Relaxed structures from a DFT study of interstitial H in amorphous In-Ga oxide (In:Ga = 3:1)

They can include metastable forms and reference structures, such as a clean host or a free molecule. Learned potentials proposed many of the starting structures, and made any amorphous part.

A periodic cell (Ga18HIn54O108, charge +1), relaxed in r2SCAN:
181
Lattice="13.2457 0 0 0 13.2457 0 0 0 13.2457" pbc="T T T"
In 3.645 8.363 0.001
O 9.952 5.018 0.084
In 13.068 11.363 0.248
Ga 7.178 8.525 0.309
O 1.892 11.333 0.279
O 6.52 1.223 0.354
O 3.875 5.939 0.444
O 3.515 0.235 0.475
In 11.962 5.033 0.58
In 12.85 1.73 0.682
O 11.423 10.068 0.699
O 6.489 3.816 1
O 11.855 13.144 1.024
O 3.702 3.247 1.102
In 8.081 5.237 1.071
In 9.707 0.409 1.166
O 9.054 2.462 1.354
O 1.218 5.261 1.606
In 5.298 13.138 1.641
In 12.181 8.236 1.668
In 9.346 10.162 1.772
O 8.538 12.102 1.812
O 1.176 1.214 1.932
Ga 7.247 2.322 1.948
O 0.96 8.59 1.895
O 12.275 3.412 1.953
O 3.895 8.768 1.997
O 7.41 9.087 2.026
In 2.141 12.561 1.951
In 4.852 4.881 2.105
O 11.864 6.219 2.331
O 6.627 6.073 2.47
O 0.277 11.543 2.499
In 2.851 2.302 2.694
O 10.316 8.416 2.746
In 1.924 6.993 2.772
O 9.39 4.95 2.926
O 5.619 11.521 2.946
O 6.653 0.871 3.02
Ga 0.204 4.408 3.15
Ga 4.432 10.143 3.062
O 3.599 0.443 3.192
O 10.394 0.912 3.214
In 10.393 3.027 3.202
In 11.913 12.676 3.185
Ga 10.324 6.537 3.395
O 3.62 6.027 3.478
O 2.89 11.138 3.509
O 10.614 11.053 3.455
O 7.191 3.288 3.658
O 4.359 3.459 3.711
In 1.056 9.955 3.676
In 7.514 12.179 3.673
In 7.024 8.403 3.906
O 1.567 3.259 3.976
O 12.609 8.684 4.121
In 7.559 5.253 4.189
O 0.836 5.824 4.186
O 8.674 7.142 4.314
Ga 10.97 9.468 4.266
O 12.285 3.535 4.407
O 7.89 10.258 4.523
O 5.122 9.278 4.62
In 5.692 2.187 4.703
O 2.117 8.399 4.7
O 12.515 0.354 4.957
In 4.014 7.437 5.033
In 3.394 12.672 5.056
In 2.98 4.385 5.163
O 11.082 6.27 5.169
O 6.071 6.788 5.191
O 9.829 2.896 5.294
O 5.315 0.227 5.446
In 0.416 2.114 5.41
In 13.172 7.058 5.513
O 8.525 12.831 5.54
O 0.833 10.89 5.621
In 10.427 0.855 5.918
O 10.276 9.218 5.917
O 1.949 0.678 6.056
In 11.463 4.252 6.115
O 8.132 5.328 6.274
O 2.907 6.091 6.263
In 9.499 7.255 6.27
In 8.782 10.723 6.331
O 4.322 3.172 6.373
O 6.796 2.404 6.558
O 3.446 11.205 6.592
In 0.045 12.479 6.625
In 1.979 9.49 6.713
In 6.881 0.182 6.778
O 1.566 3.408 6.75
In 5.205 10.036 6.752
O 12.097 2.139 6.916
Ga 6.754 6.459 6.908
O 11.157 12.3 6.905
In 8.638 3.344 7.042
O 3.904 8.424 7.048
O 12.895 5.527 7.148
O 0.29 8.338 7.06
O 6.814 11.192 7.238
O 7.683 7.995 7.334
In 2.974 1.995 7.606
O 9.388 1.472 7.748
Ga 5.764 3.62 7.698
O 5.49 5.517 7.803
O 10.393 4.262 7.891
Ga 0.932 4.505 8.099
In 3.662 6.538 8.131
O 10.374 7.394 8.179
O 9.368 10.394 8.313
O 4.076 0.425 8.412
In 12.035 8.654 8.405
O 0.935 12.546 8.511
Ga 10.707 11.622 8.575
In 3.065 11.92 8.643
O 7.451 3.866 8.718
O 6.812 0.214 8.794
In 11.195 2.341 8.827
O 4.763 2.837 8.997
In 11.489 5.698 9.037
O 2.105 9.835 9.018
O 4.732 10.471 8.961
O 12.178 10.577 9.004
O 2.382 5.18 9.053
In 8.665 8.437 9.233
O 12.836 4.047 9.356
O 1.944 2.366 9.512
In 6.502 11.457 9.525
O 12.749 7.228 9.745
O 10.282 13.03 9.652
In 8.499 0.97 9.827
O 4.35 7.546 9.847
Ga 5.175 1.128 9.856
Ga 3.699 9.259 9.948
Ga 8.419 4.589 10.105
O 7.794 6.578 10.123
O 9.572 2.736 10.219
In 0.61 10.885 10.249
In 0.953 0.643 10.288
In 3.484 3.872 10.337
O 7.498 9.798 10.342
O 12.271 1.447 10.351
O 10.126 5.307 10.541
O 2.285 12.237 10.663
O 5.104 12.686 10.792
O 10.09 8.537 10.871
O 6.772 1.535 10.967
In 5.963 6.754 11.043
In 0.192 3.44 11.238
O 7.831 12.349 11.18
Ga 11.15 13.07 11.296
O 4.318 2.148 11.419
O 5.053 4.92 11.452
Ga 8.632 10.719 11.535
O 10.421 11.186 11.608
O 12.867 12.369 11.562
In 0.136 7.465 11.668
O 13.059 9.592 11.723
O 3.481 9.768 11.683
O 7.918 4.108 11.866
O 2.194 4.025 12
In 9.728 6.759 11.962
Ga 11.17 9.51 12.08
In 6.1 3.11 12.245
Ga 6.45 13.164 12.159
O 0.97 1.637 12.265
In 9.771 3.037 12.318
O 0.056 5.415 12.281
In 3.638 11.813 12.273
O 9.987 0.846 12.374
O 2.003 7.254 12.531
O 11.866 3.116 12.64
O 5.655 8.116 12.61
In 2.891 2.058 12.888
H 4.336 5.564 12.884
O 11.571 7.589 12.906
Ga 1.952 5.47 13.145
O 8.025 6.936 13.125
O 8.55 9.718 13.064
O 5.599 11.841 13.225

A periodic cell (Ga18HIn54O108, charge +1), relaxed in HSE06:
181
Lattice="13.2457 0 0 0 13.2457 0 0 0 13.2457" pbc="T T T"
O 9.959 4.985 0.07
O 6.499 1.213 0.34
Ga 7.199 8.499 0.318
O 1.86 11.367 0.28
In 13.049 11.394 0.26
O 3.891 5.919 0.433
O 3.501 0.241 0.477
In 11.952 5.016 0.6
In 12.859 1.734 0.677
O 11.441 10.067 0.676
O 6.485 3.798 0.98
O 11.879 13.156 1.035
O 3.668 3.253 1.119
In 8.085 5.206 1.058
In 9.726 0.415 1.169
O 9.043 2.448 1.359
O 1.232 5.258 1.634
In 12.17 8.239 1.647
In 5.283 13.142 1.632
In 9.347 10.164 1.762
O 8.57 12.109 1.825
O 1.188 1.233 1.909
Ga 7.24 2.317 1.941
O 0.931 8.578 1.938
O 12.283 3.413 1.961
O 3.912 8.82 1.961
O 7.43 9.066 2.033
In 2.13 12.571 1.955
In 4.846 4.876 2.105
O 11.844 6.238 2.309
O 6.631 6.022 2.454
O 0.282 11.559 2.526
In 2.846 2.304 2.708
O 10.331 8.428 2.739
In 1.891 6.986 2.806
O 9.403 4.94 2.923
O 5.619 11.54 2.938
O 6.639 0.871 3.008
Ga 4.43 10.164 3.06
O 3.577 0.446 3.193
O 10.425 0.925 3.181
In 10.399 3.02 3.213
Ga 0.217 4.393 3.166
In 11.916 12.684 3.199
Ga 10.322 6.54 3.392
O 10.637 11.053 3.429
O 3.618 6.05 3.457
O 2.885 11.152 3.516
O 7.181 3.288 3.653
O 4.356 3.462 3.72
In 1.05 9.959 3.687
In 7.512 12.193 3.656
In 7.042 8.429 3.922
O 1.576 3.257 4
In 7.573 5.254 4.166
O 0.801 5.83 4.201
O 12.609 8.694 4.172
O 8.681 7.141 4.308
Ga 10.972 9.477 4.257
O 12.29 3.526 4.417
O 7.873 10.285 4.512
O 5.121 9.291 4.614
In 5.702 2.201 4.709
O 2.135 8.414 4.69
O 12.514 0.36 4.975
In 4.027 7.446 5.01
In 3.388 12.686 5.054
In 2.998 4.368 5.18
O 11.075 6.263 5.173
O 6.088 6.824 5.179
O 9.843 2.871 5.302
In 0.417 2.115 5.433
O 5.296 0.256 5.451
In 13.135 7.054 5.525
O 8.51 12.829 5.548
O 0.823 10.877 5.639
O 10.224 9.23 5.877
In 10.441 0.86 5.965
O 1.948 0.682 6.058
In 11.468 4.24 6.12
O 8.127 5.304 6.238
O 2.961 6.084 6.235
In 9.514 7.269 6.267
In 8.744 10.721 6.324
O 4.327 3.162 6.382
O 6.801 2.401 6.566
O 3.425 11.223 6.593
In 0.052 12.472 6.627
In 1.975 9.481 6.703
In 5.164 10.053 6.744
In 6.861 0.171 6.77
O 1.573 3.402 6.762
O 12.104 2.158 6.932
Ga 6.77 6.444 6.882
O 11.182 12.325 6.931
In 8.641 3.344 7.04
O 3.889 8.432 7.038
O 0.314 8.304 7.076
O 12.892 5.503 7.162
O 6.781 11.178 7.221
O 7.727 7.946 7.347
In 2.981 1.994 7.606
Ga 5.771 3.618 7.706
O 9.403 1.49 7.762
O 5.497 5.518 7.779
O 10.398 4.26 7.885
Ga 0.931 4.486 8.117
In 3.672 6.533 8.109
O 10.418 7.409 8.167
O 9.359 10.388 8.279
O 4.059 0.427 8.426
In 12.097 8.622 8.453
O 0.931 12.552 8.512
Ga 10.698 11.6 8.568
In 3.05 11.926 8.646
O 7.464 3.892 8.706
O 6.823 0.19 8.78
In 11.192 2.351 8.837
O 4.767 2.837 9.002
O 2.402 5.172 9.032
In 11.482 5.687 9.033
O 2.095 9.853 9.022
O 4.716 10.485 8.962
O 12.171 10.557 9
In 8.683 8.435 9.233
O 12.839 4.042 9.388
O 1.949 2.367 9.501
In 6.49 11.456 9.527
O 10.234 12.987 9.657
In 8.49 0.964 9.817
O 12.758 7.18 9.775
O 4.329 7.557 9.824
Ga 5.163 1.126 9.861
Ga 3.683 9.273 9.944
Ga 8.39 4.626 10.111
O 7.764 6.588 10.132
O 9.578 2.712 10.223
In 0.595 10.907 10.245
In 0.95 0.661 10.281
O 12.251 1.392 10.324
In 3.483 3.869 10.335
O 7.518 9.815 10.314
O 10.101 5.327 10.522
O 2.269 12.248 10.663
O 5.093 12.688 10.789
O 6.761 1.532 10.946
O 10.084 8.52 10.876
In 5.925 6.755 11.01
O 7.808 12.345 11.193
In 0.209 3.476 11.269
Ga 11.149 13.081 11.27
O 4.313 2.16 11.428
O 5.058 4.915 11.426
Ga 8.625 10.725 11.537
O 10.414 11.174 11.602
O 12.852 12.358 11.568
In 0.152 7.457 11.688
O 13.058 9.568 11.671
O 3.507 9.767 11.689
O 7.922 4.092 11.857
O 2.2 4.046 11.998
In 9.754 6.752 11.976
Ga 11.184 9.514 12.053
O 0.975 1.665 12.249
In 6.107 3.103 12.228
Ga 6.427 13.157 12.157
In 9.781 3.024 12.3
O 0.062 5.418 12.331
In 3.613 11.816 12.276
O 10.014 0.847 12.389
O 11.877 3.109 12.638
O 2.008 7.259 12.568
O 5.681 8.071 12.614
In 2.893 2.065 12.896
H 4.344 5.545 12.878
O 11.582 7.594 12.895
O 8.528 9.733 13.07
Ga 1.967 5.472 13.175
O 8.099 6.936 13.18
In 3.674 8.359 13.242
O 5.558 11.85 13.221

A periodic cell (Ga18HIn54O108, charge -1), relaxed in r2SCAN:
181
Lattice="13.2457 0 0 0 13.2457 0 0 0 13.2457" pbc="T T T"
O 5.678 11.816 0.016
O 10.028 4.984 0.085
In 3.651 8.286 0.101
Ga 7.195 8.451 0.348
O 1.866 11.399 0.347
In 13.059 11.362 0.272
O 6.64 1.191 0.375
O 3.6 0.165 0.63
In 12.854 1.748 0.568
In 12.075 5.019 0.555
O 11.457 10.03 0.746
O 3.481 6.209 0.936
O 6.545 3.775 1.039
In 8.13 5.182 1.071
O 11.938 13.173 1.105
In 9.765 0.394 1.182
O 3.757 3.291 1.161
O 9.133 2.45 1.37
O 1.434 1.478 1.48
O 0.99 5.174 1.461
In 12.258 8.208 1.719
In 5.463 13.123 1.67
In 9.39 10.089 1.756
O 8.63 12.037 1.753
O 12.211 3.337 1.925
O 1.069 8.511 1.905
Ga 7.339 2.305 1.994
O 4.021 8.853 2.049
In 2.061 12.653 2.025
In 4.819 4.922 2.088
O 7.445 9.042 2.053
O 11.816 6.214 2.293
O 6.617 6.061 2.447
O 0.264 11.49 2.534
In 2.058 6.814 2.581
In 3.02 2.219 2.802
O 10.344 8.402 2.776
H 4.506 1.014 2.914
O 9.376 4.928 2.93
O 5.764 11.55 3.013
O 6.93 0.809 3.079
Ga 0.234 4.344 3.112
Ga 4.535 10.216 3.111
In 10.422 2.991 3.194
In 11.909 12.62 3.248
O 10.368 0.848 3.273
Ga 10.324 6.508 3.392
O 10.569 11.042 3.526
O 2.988 11.2 3.489
O 7.242 3.258 3.692
O 3.64 5.992 3.654
In 1.176 9.935 3.662
In 7.719 12.135 3.671
O 2.136 0.555 3.83
O 4.443 3.519 3.796
O 1.645 3.313 3.927
In 7.007 8.384 3.933
O 0.825 5.86 4.059
O 12.656 8.741 4.076
In 7.526 5.243 4.174
O 8.667 7.114 4.317
Ga 10.986 9.445 4.289
O 12.356 3.461 4.379
O 7.944 10.198 4.547
In 5.725 2.139 4.686
O 5.134 9.294 4.692
O 2.096 8.45 4.853
O 12.49 0.314 5.003
O 11.115 6.256 5.149
In 3.969 7.464 5.1
In 3.025 4.404 5.204
O 6.051 6.785 5.204
In 3.086 12.61 5.231
In 0.557 2.005 5.314
O 9.872 2.892 5.281
O 5.085 0.252 5.46
In 0.037 7.089 5.462
O 1.016 11.044 5.619
O 8.506 12.781 5.618
In 10.46 0.846 5.917
O 10.321 9.165 5.951
In 11.561 4.211 6.088
O 8.106 5.298 6.266
O 2.821 6.101 6.347
In 9.507 7.192 6.261
In 8.779 10.667 6.367
O 1.795 0.637 6.482
O 4.325 3.169 6.452
O 6.802 2.33 6.562
In 6.722 0.09 6.74
O 1.592 3.411 6.707
O 3.47 11.172 6.735
In 0.036 12.494 6.732
In 1.969 9.513 6.798
In 5.208 9.979 6.826
O 12.154 2.142 6.881
Ga 6.738 6.436 6.912
In 8.655 3.324 7.001
O 0.198 8.446 6.999
O 11.165 12.282 6.963
O 12.943 5.556 7.111
O 3.918 8.384 7.119
O 7.675 7.966 7.339
O 6.806 11.152 7.265
O 9.453 1.488 7.745
In 2.977 2.01 7.683
Ga 5.773 3.568 7.728
O 10.421 4.272 7.833
O 5.493 5.48 7.818
Ga 0.967 4.516 8.045
In 3.669 6.499 8.192
O 10.322 7.336 8.185
In 11.931 8.661 8.345
O 9.392 10.294 8.316
O 4.059 0.405 8.505
Ga 10.675 11.58 8.609
O 0.916 12.384 8.642
O 7.479 3.801 8.711
O 6.811 0.172 8.772
In 11.235 2.361 8.785
In 3.105 11.876 8.774
In 11.498 5.681 9.019
O 4.788 2.798 9.059
O 2.384 5.128 9.099
O 2.126 9.762 9.114
O 4.758 10.414 9.055
O 12.127 10.534 9.072
O 12.847 4.017 9.298
In 8.638 8.359 9.267
O 1.929 2.376 9.546
In 6.524 11.439 9.574
In 8.478 1.01 9.745
O 12.725 7.25 9.675
O 10.136 12.919 9.697
Ga 5.147 1.095 9.937
O 4.368 7.504 9.904
Ga 8.397 4.58 10.118
O 7.744 6.519 10.123
Ga 3.717 9.213 10.065
O 12.219 1.266 10.228
O 9.606 2.718 10.204
In 0.964 0.605 10.288
In 0.6 10.86 10.278
In 3.514 3.818 10.407
O 7.521 9.765 10.361
O 10.117 5.298 10.517
O 2.311 12.202 10.759
O 5.124 12.643 10.844
O 10.101 8.491 10.884
O 6.776 1.505 10.975
In 5.933 6.659 11.116
In 0.311 3.501 11.174
O 7.849 12.305 11.204
Ga 11.162 13.074 11.242
O 5.132 4.794 11.394
O 4.286 2.064 11.523
In 0.17 7.464 11.588
Ga 8.654 10.68 11.564
O 12.855 12.344 11.603
O 10.438 11.141 11.67
O 13.081 9.575 11.754
O 3.559 9.746 11.8
O 7.948 4.058 11.883
In 9.806 6.718 11.999
O 0.971 1.661 12.119
O 2.248 4.019 12.068
O 0.06 5.437 12.147
Ga 11.195 9.466 12.104
Ga 6.499 13.132 12.179
In 9.833 3.036 12.292
In 6.104 3.066 12.3
O 2.074 7.24 12.329
O 10.097 0.857 12.412
In 3.663 11.793 12.385
O 11.937 3.147 12.53
O 5.665 7.994 12.695
O 11.625 7.593 12.91
In 2.834 2.018 13.04
Ga 2.028 5.513 13.118
O 8.556 9.645 13.072
O 8.09 6.89 13.15

A periodic cell (Ga18HIn54O108, charge -1), relaxed in HSE06:
181
Lattice="13.2457 0 0 0 13.2457 0 0 0 13.2457" pbc="T T T"
O 5.642 11.827 0.009
O 10.034 4.954 0.072
In 3.675 8.272 0.095
O 1.842 11.415 0.348
In 13.045 11.387 0.287
O 6.625 1.181 0.358
Ga 7.211 8.424 0.356
O 3.581 0.165 0.621
In 12.865 1.751 0.577
In 12.064 4.998 0.585
O 11.472 10.032 0.73
O 6.549 3.758 1.009
O 3.479 6.212 0.954
In 8.134 5.156 1.064
O 11.957 13.184 1.116
In 9.783 0.396 1.193
O 3.724 3.308 1.178
O 9.129 2.437 1.381
O 1.436 1.48 1.479
O 0.997 5.164 1.492
In 12.247 8.214 1.708
In 9.387 10.091 1.747
In 5.447 13.135 1.654
O 8.656 12.041 1.769
O 12.217 3.334 1.944
O 1.043 8.495 1.943
Ga 7.334 2.3 1.98
O 4.025 8.889 2.013
In 2.063 12.648 2.025
In 4.809 4.917 2.097
O 7.455 9.019 2.059
O 11.795 6.235 2.274
O 6.614 6.011 2.435
In 2.042 6.805 2.596
O 0.269 11.501 2.554
In 3.009 2.225 2.807
O 10.35 8.418 2.768
H 4.518 1.038 2.897
O 9.385 4.923 2.925
O 5.747 11.566 2.995
O 6.925 0.81 3.065
Ga 0.246 4.333 3.135
Ga 4.526 10.225 3.106
In 10.424 2.985 3.201
O 10.4 0.859 3.254
In 11.921 12.631 3.263
Ga 10.319 6.516 3.388
O 10.597 11.048 3.503
O 2.978 11.195 3.506
O 7.228 3.263 3.677
O 3.631 5.996 3.655
In 1.162 9.934 3.678
In 7.697 12.145 3.656
O 2.176 0.544 3.808
O 4.435 3.511 3.807
In 7.021 8.405 3.947
O 1.646 3.302 3.961
O 0.805 5.865 4.07
O 12.649 8.741 4.11
In 7.541 5.242 4.155
O 8.671 7.114 4.312
Ga 10.985 9.459 4.279
O 12.354 3.469 4.395
O 7.925 10.222 4.532
In 5.737 2.145 4.68
O 5.13 9.301 4.682
O 2.11 8.461 4.849
O 12.5 0.332 5.013
In 3.974 7.469 5.092
In 3.041 4.392 5.219
O 11.109 6.258 5.151
O 6.064 6.816 5.197
In 3.121 12.635 5.217
O 9.881 2.873 5.286
In 0.543 2.028 5.356
O 5.106 0.266 5.459
In 0.002 7.085 5.46
O 0.966 11.004 5.642
O 8.497 12.774 5.612
In 10.482 0.857 5.949
O 10.271 9.184 5.912
In 11.553 4.213 6.096
O 8.105 5.276 6.232
O 2.873 6.093 6.335
In 9.523 7.215 6.258
In 8.742 10.668 6.355
O 1.805 0.643 6.46
O 4.324 3.162 6.466
O 6.804 2.334 6.561
In 6.736 0.091 6.734
O 1.597 3.41 6.729
O 3.437 11.196 6.726
In 0.055 12.493 6.728
In 1.959 9.505 6.786
In 5.161 10.007 6.808
O 12.153 2.163 6.899
Ga 6.757 6.421 6.888
In 8.656 3.321 7
O 0.226 8.393 7.022
O 11.198 12.32 6.984
O 12.935 5.533 7.124
O 3.903 8.4 7.112
O 6.772 11.141 7.24
O 7.723 7.918 7.349
O 9.458 1.496 7.747
In 2.981 2.008 7.684
Ga 5.774 3.568 7.732
O 10.421 4.265 7.833
O 5.503 5.484 7.799
Ga 0.963 4.506 8.068
In 3.682 6.497 8.178
O 10.368 7.356 8.174
O 9.373 10.314 8.286
In 12.005 8.625 8.402
O 4.048 0.408 8.513
Ga 10.673 11.569 8.593
O 0.916 12.406 8.644
O 7.49 3.827 8.699
O 6.834 0.145 8.756
In 11.234 2.357 8.798
In 3.087 11.887 8.773
In 11.487 5.667 9.017
O 4.74 10.435 9.049
O 4.793 2.799 9.065
O 2.402 5.126 9.085
O 2.114 9.786 9.113
O 12.126 10.521 9.056
O 12.85 4.015 9.334
In 8.66 8.36 9.263
O 1.942 2.371 9.54
In 6.513 11.437 9.568
In 8.478 0.994 9.74
O 12.735 7.195 9.712
O 10.12 12.894 9.7
Ga 5.133 1.097 9.944
O 4.348 7.519 9.885
Ga 8.37 4.618 10.118
O 7.719 6.533 10.13
Ga 3.702 9.231 10.055
O 12.215 1.233 10.209
O 9.619 2.684 10.206
In 0.963 0.623 10.292
O 7.534 9.774 10.33
In 0.586 10.884 10.275
In 3.512 3.815 10.405
O 10.092 5.314 10.502
O 2.298 12.21 10.759
O 5.115 12.645 10.836
O 10.092 8.474 10.889
O 6.769 1.498 10.953
In 5.9 6.664 11.082
In 0.314 3.528 11.209
O 7.827 12.292 11.209
Ga 11.155 13.07 11.235
O 5.142 4.79 11.361
O 4.287 2.079 11.534
In 0.176 7.455 11.615
Ga 8.643 10.675 11.56
O 12.84 12.333 11.612
O 13.075 9.555 11.702
O 10.426 11.125 11.663
O 3.579 9.739 11.801
O 7.958 4.04 11.865
In 9.828 6.709 12.011
O 0.978 1.684 12.117
O 2.252 4.038 12.063
Ga 11.204 9.467 12.085
O 0.057 5.437 12.202
Ga 6.481 13.125 12.171
In 9.843 3.022 12.273
In 6.117 3.063 12.273
O 10.112 0.851 12.428
O 2.069 7.238 12.361
In 3.643 11.788 12.384
O 11.943 3.133 12.543
O 5.686 7.95 12.696
O 11.628 7.604 12.903
In 2.839 2.024 13.048
Ga 2.029 5.511 13.146
O 8.533 9.656 13.078
O 8.153 6.888 13.2

A periodic cell (Ga18HIn54O108, charge +1), relaxed in r2SCAN:
181
Lattice="13.2457 0 0 0 13.2457 0 0 0 13.2457" pbc="T T T"
O 10.019 4.966 0.104
H 5.044 7.556 0.218
In 2.604 9.009 0.257
O 1.93 11.095 0.329
In 13.038 11.373 0.269
O 6.504 1.233 0.377
Ga 7.269 8.482 0.416
O 3.472 0.15 0.46
In 12.082 4.989 0.547
In 12.871 1.707 0.692
O 11.465 10.037 0.757
O 6.489 3.811 1.021
O 3.604 6.166 0.958
O 3.66 3.268 1.073
In 8.131 5.188 1.087
O 11.879 13.118 1.059
In 9.727 0.41 1.2
O 9.053 2.452 1.385
O 1.017 5.176 1.393
In 12.242 8.191 1.711
In 5.315 13.13 1.661
O 1.104 8.509 1.822
In 9.393 10.156 1.819
O 1.21 1.166 1.914
O 3.904 8.909 1.895
O 8.581 12.091 1.856
Ga 7.25 2.323 1.976
O 12.242 3.35 1.973
In 2.172 12.516 1.967
In 4.87 4.89 2.107
O 7.435 9.101 2.106
O 11.847 6.191 2.305
O 6.651 6.072 2.466
In 2.162 6.801 2.548
O 0.318 11.504 2.49
In 2.87 2.284 2.691
O 10.338 8.406 2.777
O 6.678 0.863 3.042
O 9.389 4.941 2.952
O 5.657 11.533 2.984
Ga 0.194 4.394 3.11
Ga 4.478 10.152 3.075
O 3.63 0.422 3.178
O 10.418 0.893 3.247
In 10.4 3.019 3.21
In 11.945 12.652 3.211
Ga 10.339 6.523 3.399
O 10.655 11.034 3.51
O 2.917 11.141 3.534
O 7.211 3.288 3.684
O 4.387 3.402 3.68
O 3.705 5.947 3.674
In 1.122 9.934 3.715
In 7.549 12.178 3.707
O 1.587 3.27 3.952
O 0.906 5.86 4.008
In 7.037 8.406 3.978
O 12.674 8.669 3.992
In 7.556 5.262 4.203
O 8.689 7.137 4.339
Ga 11.032 9.433 4.285
O 12.319 3.558 4.418
O 5.12 9.277 4.642
O 7.92 10.253 4.58
In 5.72 2.183 4.724
O 2.118 8.411 4.788
O 12.56 0.352 4.955
In 3.995 7.444 5.112
In 3.422 12.666 5.077
In 3.022 4.389 5.166
O 11.132 6.298 5.155
O 6.078 6.804 5.226
O 9.851 2.904 5.304
In 0.439 2.127 5.403
O 5.333 0.225 5.472
In 0.101 7.036 5.45
O 0.853 10.91 5.628
O 8.55 12.822 5.57
In 10.452 0.864 5.923
O 10.375 9.194 5.96
O 1.977 0.675 6.059
In 11.48 4.291 6.104
O 8.13 5.326 6.295
O 2.802 6.091 6.317
In 9.516 7.228 6.278
O 4.354 3.18 6.368
In 8.83 10.707 6.365
O 6.822 2.396 6.583
O 3.471 11.192 6.622
In 0.069 12.498 6.638
O 1.604 3.389 6.738
In 6.906 0.176 6.8
In 1.982 9.502 6.754
In 5.229 10.019 6.8
O 12.118 2.118 6.905
Ga 6.758 6.465 6.939
O 11.177 12.303 6.919
O 0.246 8.386 6.975
In 8.662 3.351 7.064
O 12.953 5.539 7.086
O 3.927 8.409 7.098
O 6.84 11.182 7.28
O 7.685 8.002 7.359
In 3.005 1.982 7.604
Ga 5.783 3.619 7.717
O 9.415 1.475 7.762
O 5.476 5.512 7.804
O 10.421 4.28 7.878
Ga 0.947 4.511 8.057
In 3.641 6.515 8.158
O 10.321 7.361 8.2
In 11.937 8.69 8.248
O 9.421 10.35 8.33
O 4.09 0.404 8.428
O 0.958 12.519 8.53
Ga 10.727 11.622 8.59
O 7.46 3.866 8.74
In 3.089 11.899 8.674
O 6.836 0.216 8.816
In 11.225 2.354 8.818
O 4.767 2.811 8.99
O 2.116 9.817 9.043
O 4.747 10.447 9.021
O 12.183 10.559 9.01
O 2.366 5.155 9.072
In 11.503 5.698 9.066
O 12.833 4.007 9.284
In 8.647 8.382 9.291
O 1.956 2.342 9.511
In 6.542 11.444 9.543
O 12.722 7.303 9.617
O 10.271 12.991 9.688
In 8.525 0.985 9.834
Ga 5.201 1.118 9.859
O 4.313 7.527 9.88
Ga 3.689 9.24 10.005
Ga 8.343 4.663 10.143
O 9.62 2.723 10.232
O 7.666 6.577 10.154
In 0.603 10.858 10.249
In 0.976 0.627 10.293
O 12.28 1.396 10.334
In 3.459 3.824 10.338
O 7.517 9.787 10.386
O 10.055 5.354 10.505
O 2.296 12.214 10.698
O 5.155 12.675 10.793
O 10.073 8.519 10.934
O 6.792 1.536 10.988
In 5.83 6.67 11.079
In 0.177 3.439 11.206
O 7.871 12.338 11.198
Ga 11.171 13.075 11.31
O 4.308 2.097 11.426
O 5.05 4.812 11.387
In 0.086 7.38 11.553
Ga 8.67 10.702 11.571
O 12.892 12.356 11.602
O 3.512 9.77 11.738
O 10.463 11.161 11.669
O 13.122 9.568 11.764
O 7.924 4.104 11.9
O 2.157 4.079 11.998
O 12.963 5.38 11.952
In 9.831 6.721 12.038
Ga 11.213 9.474 12.116
O 0.985 1.631 12.249
In 3.743 11.823 12.228
Ga 6.509 13.18 12.173
In 9.803 3.033 12.315
In 6.088 3.107 12.263
O 10.007 0.831 12.407
O 1.91 7.256 12.492
O 11.895 3.038 12.649
O 5.668 7.941 12.812
In 2.884 2.034 12.893
O 11.617 7.621 12.929
O 8.539 9.737 13.122
Ga 2.219 5.495 13.168
O 8.152 6.94 13.224
O 5.655 11.864 13.238
